Relaxed structures: I-42d CuGaSe2(110) on F-43m GaP(110)

1 cell of CuGaSe2(110) on 2 of GaP(110), with [1-11] along [1-1-2]; the film is strained by −1.6% and −2.9% in the plane and +1.8% along its normal. The learned potential PET-MAD placed the film on the substrate, for up to three pairs of terminations. DFT then relaxed up to 6 Å on each side of the interface, with the rest of the substrate held and the rest of the film rigid, and the same atoms of each slab alone.

The interface (12 Cu, 32 Ga, 20 P and 24 Se atoms), relaxed in r2SCAN+rVV10:
88
Lattice="3.8427 5.4344 0 -3.8427 5.4344 0 0 0 56" pbc="T T F"
P -0.006 1.202 7.022
P -0.006 6.637 7.022
Ga -1.927 7.773 7.622
Ga 1.916 7.773 7.622
Ga -0.001 0.001 9.071
Ga -0.001 5.435 9.071
P -1.923 4.078 9.157
P 1.919 4.078 9.157
P -0.001 1.336 11.048
P -0.001 6.77 11.048
Ga -1.92 8.138 11.086
Ga 1.922 8.138 11.086
Ga 0 0 12.985
P -1.921 4.076 12.985
P 1.921 4.076 12.985
Ga 0 5.434 12.985
P 0 1.359 14.906
Ga -1.921 2.717 14.906
Ga 1.921 2.717 14.906
P 0 6.793 14.906
Ga 0 0 16.827
P -1.921 4.076 16.827
P 1.921 4.076 16.827
Ga 0 5.434 16.827
P 0 1.359 18.749
Ga -1.921 2.717 18.749
Ga 1.921 2.717 18.749
P 0 6.793 18.749
P -1.921 4.074 20.664
P 1.921 4.075 20.673
Ga -3.839 5.432 20.668
Ga -0.004 5.433 20.665
P -0.013 1.365 22.59
Ga -1.924 2.746 22.608
P 0.014 6.798 22.579
Ga -1.917 8.128 22.58
Ga -0.064 5.378 24.441
Ga 0.061 10.764 24.415
P 1.91 4.072 24.506
P -1.91 3.996 24.569
Ga -1.84 8.138 26.395
Cu 1.883 8.172 26.371
Se -0.021 1.308 26.49
Se 0.034 6.677 26.508
Se -1.89 3.933 28.463
Se 1.89 3.947 28.472
Cu -0.01 5.37 28.481
Ga 0.007 10.751 28.488
Se 0.029 1.229 30.487
Se -0.021 6.664 30.474
Cu -1.915 8.087 30.469
Ga 1.921 8.06 30.484
Se -1.939 3.949 32.498
Se 1.947 3.944 32.475
Ga 0.005 5.343 32.486
Cu 0.002 10.8 32.492
Se -0.017 1.233 34.49
Se 0.026 6.66 34.512
Ga -1.914 8.061 34.501
Cu 1.923 8.081 34.498
Se -1.895 3.944 36.5
Se 1.904 3.949 36.523
Cu 0.002 5.366 36.517
Ga 0.005 10.777 36.511
Se 0.026 1.226 38.537
Se -0.017 6.667 38.515
Cu -1.92 8.081 38.522
Ga 1.929 8.061 38.526
Se -1.939 3.949 40.548
Se 1.947 3.944 40.524
Ga 0.005 5.343 40.536
Cu 0.002 10.8 40.542
Se -0.017 1.233 42.54
Cu 1.923 8.081 42.547
Se 0.026 6.66 42.562
Ga -1.914 8.061 42.551
Se -1.899 3.914 44.548
Se 1.923 3.951 44.599
Cu -0.003 5.352 44.556
Ga 0.032 10.783 44.551
Se 0.072 1.285 46.526
Se -0.123 6.681 46.54
Ga 1.875 7.988 46.57
Cu 1.895 2.921 46.81
Ga 0.14 4.832 48.02
Cu -0.062 10.343 47.971
Se -1.913 3.796 48.613
Se 1.983 3.886 48.991

The strained slab of I-42d CuGaSe2(110) alone (12 Cu, 12 Ga and 24 Se atoms), relaxed in r2SCAN+rVV10:
48
Lattice="3.8427 5.4344 0 -3.8427 5.4344 0 0 0 36" pbc="T T F"
Se 0.059 6.61 6.511
Se 0.008 1.097 6.91
Ga -1.774 7.554 7.509
Cu 1.848 7.623 7.544
Cu -0.033 5.638 8.684
Se -1.852 4.002 8.989
Se 1.791 3.973 8.984
Ga -0.047 10.716 8.951
Se 0.003 6.663 10.911
Se 0.026 1.197 10.974
Cu -1.922 8.066 10.96
Ga 1.955 8.065 10.969
Se -1.936 3.947 12.977
Se 1.95 3.943 12.954
Ga 0.007 5.341 12.966
Cu 0.004 10.799 12.972
Se -0.014 1.232 14.969
Se 0.028 6.659 14.992
Ga -1.911 8.06 14.981
Cu 1.925 8.079 14.977
Se -1.893 3.943 16.979
Se 1.906 3.947 17.002
Cu 0.004 5.365 16.997
Ga 0.007 10.776 16.991
Se 0.028 1.224 19.017
Se -0.014 6.666 18.994
Cu -1.917 8.079 19.002
Ga 1.931 8.06 19.006
Se -1.936 3.947 21.027
Se 1.95 3.943 21.004
Ga 0.007 5.341 21.015
Cu 0.004 10.799 21.021
Se -0.014 1.232 23.019
Se 0.028 6.659 23.041
Ga -1.911 8.06 23.03
Cu 1.925 8.079 23.027
Se -1.897 3.913 25.028
Cu 0 5.351 25.035
Ga 0.035 10.781 25.031
Se 1.925 3.95 25.078
Se 0.074 1.284 27.006
Se -0.12 6.68 27.019
Ga 1.878 7.987 27.049
Cu 1.898 2.92 27.289
Cu -0.06 10.342 28.45
Ga 0.142 4.83 28.499
Se -1.91 3.795 29.093
Se 1.985 3.885 29.47
